Relaxed structures from a DFT study of the La adatom on Si-terminated ThSi2-type LaSi2(112)

They can include metastable forms and reference structures, such as a clean host or a free molecule. Learned potentials proposed many of the starting structures, and made any amorphous part.

The clean face (8 La and 16 Si atoms), relaxed in r2SCAN with the first 12 atoms held:
24
Lattice="6.1891 0 0 0 7.5146 0 0 0 24" pbc="T T F"
Si 3.095 2.759 6.5
Si 1.547 6.516 6.5
La 4.642 0.066 6.981
La 0 3.823 6.981
Si 1.547 1.13 7.462
Si 3.095 4.887 7.462
Si 0 1.485 9.32
Si 4.642 5.242 9.32
La 3.095 2.549 9.801
La 1.547 6.306 9.801
Si 0 3.613 10.282
Si 4.642 7.37 10.282
Si 3.067 0.2 12.174
Si 1.575 3.957 12.174
La 6.175 1.284 12.605
La 4.656 5.041 12.605
Si 3.169 2.34 13.125
Si 1.473 6.097 13.125
Si 4.605 2.714 15.08
Si 0.037 6.471 15.08
La 3.082 0.062 15.361
La 1.56 3.819 15.361
Si 0.035 1.126 15.907
Si 4.607 4.884 15.907

A slab (32 La and 64 Si atoms), relaxed in r2SCAN with the first 48 atoms held:
96
Lattice="12.3783 -7.5146 0 12.3783 7.5146 0 0 0 24" pbc="T T F"
Si 9.284 -4.755 6.5
Si 15.473 -4.755 6.5
Si 7.736 -0.998 6.5
Si 13.926 -0.998 6.5
Si 20.115 -0.998 6.5
Si 9.284 2.759 6.5
Si 15.473 2.759 6.5
Si 13.926 6.516 6.5
La 6.189 -3.692 6.981
La 12.378 -3.692 6.981
La 18.567 -3.691 6.981
La 4.642 0.066 6.981
La 10.831 0.066 6.981
La 17.02 0.066 6.981
La 23.209 0.066 6.981
La 12.378 3.823 6.981
Si 13.926 -6.385 7.462
Si 9.284 -2.628 7.462
Si 15.473 -2.628 7.462
Si 7.736 1.13 7.462
Si 13.926 1.13 7.462
Si 20.115 1.13 7.462
Si 9.284 4.887 7.462
Si 15.473 4.887 7.462
Si 12.378 -6.03 9.32
Si 4.642 -2.272 9.32
Si 10.831 -2.272 9.32
Si 17.02 -2.272 9.32
Si 6.189 1.485 9.32
Si 12.378 1.485 9.32
Si 18.567 1.485 9.32
Si 10.831 5.242 9.32
La 9.284 -4.966 9.801
La 15.473 -4.966 9.801
La 7.736 -1.209 9.801
La 13.926 -1.209 9.801
La 20.115 -1.209 9.801
La 9.284 2.549 9.801
La 15.473 2.549 9.801
La 13.926 6.306 9.801
Si 12.378 -3.902 10.282
Si 4.642 -0.145 10.282
Si 10.831 -0.145 10.282
Si 17.02 -0.145 10.282
Si 23.209 -0.145 10.282
Si 6.189 3.613 10.282
Si 12.378 3.613 10.282
Si 18.567 3.613 10.282
Si 7.765 -3.561 12.176
Si 13.954 -3.561 12.176
Si 3.066 0.197 12.176
Si 9.255 0.197 12.176
Si 15.444 0.196 12.176
Si 21.634 0.196 12.176
Si 7.765 3.954 12.176
Si 13.954 3.954 12.176
La 12.365 -6.232 12.606
La 4.655 -2.474 12.606
La 10.844 -2.474 12.606
La 17.033 -2.474 12.606
La 6.176 1.283 12.606
La 12.365 1.283 12.606
La 18.555 1.283 12.606
La 10.844 5.04 12.606
Si 9.362 -5.175 13.122
Si 15.551 -5.175 13.122
Si 7.658 -1.417 13.122
Si 13.848 -1.418 13.122
Si 20.037 -1.418 13.122
Si 9.362 2.34 13.122
Si 15.551 2.34 13.122
Si 13.848 6.097 13.122
Si 10.792 -4.8 15.082
Si 6.228 -1.043 15.082
Si 12.417 -1.043 15.082
Si 18.606 -1.043 15.082
Si 4.603 2.715 15.082
Si 10.792 2.715 15.082
Si 16.981 2.715 15.082
Si 12.417 6.472 15.082
La 7.749 -3.696 15.362
La 13.938 -3.696 15.362
La 3.083 0.062 15.362
La 9.272 0.061 15.362
La 15.461 0.061 15.362
La 21.65 0.061 15.362
La 7.749 3.819 15.362
La 13.938 3.819 15.362
Si 12.412 -6.385 15.906
Si 4.608 -2.628 15.906
Si 10.797 -2.628 15.906
Si 16.986 -2.628 15.906
Si 6.223 1.129 15.906
Si 12.412 1.13 15.906
Si 18.602 1.13 15.906
Si 10.797 4.887 15.906

A slab (33 La and 64 Si atoms), relaxed in r2SCAN with the first 48 atoms held:
97
Lattice="12.3783 -7.5146 0 12.3783 7.5146 0 0 0 24" pbc="T T F"
Si 9.284 -4.755 6.5
Si 15.473 -4.755 6.5
Si 7.736 -0.998 6.5
Si 13.926 -0.998 6.5
Si 20.115 -0.998 6.5
Si 9.284 2.759 6.5
Si 15.473 2.759 6.5
Si 13.926 6.516 6.5
La 6.189 -3.692 6.981
La 12.378 -3.692 6.981
La 18.567 -3.691 6.981
La 4.642 0.066 6.981
La 10.831 0.066 6.981
La 17.02 0.066 6.981
La 23.209 0.066 6.981
La 12.378 3.823 6.981
Si 13.926 -6.385 7.462
Si 9.284 -2.628 7.462
Si 15.473 -2.628 7.462
Si 7.736 1.13 7.462
Si 13.926 1.13 7.462
Si 20.115 1.13 7.462
Si 9.284 4.887 7.462
Si 15.473 4.887 7.462
Si 12.378 -6.03 9.32
Si 4.642 -2.272 9.32
Si 10.831 -2.272 9.32
Si 17.02 -2.272 9.32
Si 6.189 1.485 9.32
Si 12.378 1.485 9.32
Si 18.567 1.485 9.32
Si 10.831 5.242 9.32
La 9.284 -4.966 9.801
La 15.473 -4.966 9.801
La 7.736 -1.209 9.801
La 13.926 -1.209 9.801
La 20.115 -1.209 9.801
La 9.284 2.549 9.801
La 15.473 2.549 9.801
La 13.926 6.306 9.801
Si 12.378 -3.902 10.282
Si 4.642 -0.145 10.282
Si 10.831 -0.145 10.282
Si 17.02 -0.145 10.282
Si 23.209 -0.145 10.282
Si 6.189 3.613 10.282
Si 12.378 3.613 10.282
Si 18.567 3.613 10.282
Si 7.763 -3.556 12.184
Si 13.935 -3.545 12.152
Si 3.06 0.191 12.157
Si 9.264 0.195 12.164
Si 15.444 0.201 12.168
Si 21.642 0.198 12.164
Si 7.779 3.965 12.153
Si 13.945 3.952 12.167
La 12.366 -6.231 12.604
La 4.652 -2.469 12.615
La 10.832 -2.47 12.607
La 17.037 -2.472 12.62
La 6.197 1.29 12.594
La 12.372 1.283 12.605
La 18.552 1.28 12.615
La 10.844 5.037 12.602
Si 9.359 -5.175 13.121
Si 15.525 -5.172 13.086
Si 7.656 -1.408 13.131
Si 13.86 -1.416 13.131
Si 20.043 -1.41 13.112
Si 9.359 2.332 13.118
Si 15.546 2.341 13.124
Si 13.847 6.094 13.111
Si 4.694 2.768 14.911
Si 10.805 -4.801 15.066
Si 6.243 -1.06 15.096
Si 12.413 -1.044 15.08
Si 18.597 -1.022 15.064
Si 10.798 2.72 15.077
Si 16.985 2.723 15.085
Si 12.407 6.483 15.059
La 13.938 -3.723 15.342
La 3.079 0.087 15.311
La 9.303 0.059 15.346
La 7.746 3.829 15.327
La 7.752 -3.704 15.365
La 15.461 0.081 15.351
La 21.661 0.065 15.354
La 13.931 3.822 15.354
Si 12.408 -6.392 15.928
Si 4.596 -2.623 15.921
Si 10.802 -2.637 15.918
Si 12.417 1.127 15.912
Si 18.589 1.128 15.941
Si 10.806 4.888 15.915
Si 17.039 -2.647 16.008
Si 6.199 1.143 15.979
La 4.557 2.62 17.828

A slab (33 La and 64 Si atoms), relaxed in r2SCAN with the first 48 atoms held:
97
Lattice="12.3783 -7.5146 0 12.3783 7.5146 0 0 0 24" pbc="T T F"
Si 9.284 -4.755 6.5
Si 15.473 -4.755 6.5
Si 7.736 -0.998 6.5
Si 13.926 -0.998 6.5
Si 20.115 -0.998 6.5
Si 9.284 2.759 6.5
Si 15.473 2.759 6.5
Si 13.926 6.516 6.5
La 6.189 -3.692 6.981
La 12.378 -3.692 6.981
La 18.567 -3.691 6.981
La 4.642 0.066 6.981
La 10.831 0.066 6.981
La 17.02 0.066 6.981
La 23.209 0.066 6.981
La 12.378 3.823 6.981
Si 13.926 -6.385 7.462
Si 9.284 -2.628 7.462
Si 15.473 -2.628 7.462
Si 7.736 1.13 7.462
Si 13.926 1.13 7.462
Si 20.115 1.13 7.462
Si 9.284 4.887 7.462
Si 15.473 4.887 7.462
Si 12.378 -6.03 9.32
Si 4.642 -2.272 9.32
Si 10.831 -2.272 9.32
Si 17.02 -2.272 9.32
Si 6.189 1.485 9.32
Si 12.378 1.485 9.32
Si 18.567 1.485 9.32
Si 10.831 5.242 9.32
La 9.284 -4.966 9.801
La 15.473 -4.966 9.801
La 7.736 -1.209 9.801
La 13.926 -1.209 9.801
La 20.115 -1.209 9.801
La 9.284 2.549 9.801
La 15.473 2.549 9.801
La 13.926 6.306 9.801
Si 12.378 -3.902 10.282
Si 4.642 -0.145 10.282
Si 10.831 -0.145 10.282
Si 17.02 -0.145 10.282
Si 23.209 -0.145 10.282
Si 6.189 3.613 10.282
Si 12.378 3.613 10.282
Si 18.567 3.613 10.282
Si 7.745 -3.545 12.152
Si 13.969 -3.549 12.154
Si 3.074 0.195 12.164
Si 9.254 0.201 12.168
Si 15.452 0.198 12.165
Si 21.628 0.191 12.157
Si 7.756 3.952 12.167
Si 13.952 3.959 12.184
La 12.386 -6.224 12.594
La 4.643 -2.47 12.607
La 10.847 -2.472 12.62
La 17.033 -2.477 12.602
La 6.182 1.283 12.605
La 12.363 1.28 12.615
La 18.555 1.284 12.604
La 10.841 5.046 12.615
Si 9.335 -5.172 13.086
Si 15.548 -5.183 13.119
Si 7.671 -1.416 13.131
Si 13.853 -1.41 13.113
Si 20.035 -1.42 13.11
Si 9.357 2.341 13.124
Si 15.548 2.34 13.121
Si 13.845 6.107 13.131
Si 10.883 -4.746 14.912
Si 6.223 -1.044 15.08
Si 12.407 -1.022 15.066
Si 18.596 -1.031 15.059
Si 4.609 2.72 15.077
Si 10.796 2.723 15.085
Si 16.995 2.714 15.065
Si 12.432 6.454 15.098
La 7.748 -3.723 15.342
La 13.936 -3.685 15.328
La 3.115 0.059 15.346
La 21.647 0.087 15.31
La 9.272 0.082 15.351
La 15.471 0.066 15.354
La 7.741 3.822 15.354
La 13.941 3.811 15.365
Si 4.614 -2.637 15.918
Si 16.995 -2.626 15.915
Si 6.228 1.127 15.912
Si 12.4 1.129 15.941
Si 18.597 1.123 15.929
Si 10.784 4.892 15.923
Si 12.388 -6.372 15.979
Si 10.848 -2.647 16.009
La 10.748 -4.895 17.83
